Relaxed crystal structures

Ho3Ag4Sn4 (Immm), relaxed in r2SCAN:
{"group": "Immm", "cell": {"a": 4.536, "b": 7.322, "c": 15.165}, "sites": [["Ho", "2a", 0, 0, 0], ["Ho", "4j", 0.5, 0, 0.3715], ["Ag", "8l", 0, 0.3013, 0.3281], ["Sn", "4h", 0, 0.1958, 0.5], ["Sn", "4i", 0, 0, 0.2142]]}

PrAg2In (Fm-3m), relaxed in r2SCAN:
{"group": "Fm-3m", "cell": {"a": 7.126}, "sites": [["Pr", "4a", 0, 0, 0], ["Ag", "8c", 0.25, 0.25, 0.25], ["In", "4b", 0.5, 0.5, 0.5]]}

Lu3Ag4Sn4 (Immm), relaxed in r2SCAN:
{"group": "Immm", "cell": {"a": 4.494, "b": 7.332, "c": 15.014}, "sites": [["Lu", "2a", 0, 0, 0], ["Lu", "4j", 0.5, 0, 0.3726], ["Ag", "8l", 0, 0.2988, 0.3267], ["Sn", "4h", 0, 0.197, 0.5], ["Sn", "4i", 0, 0, 0.213]]}
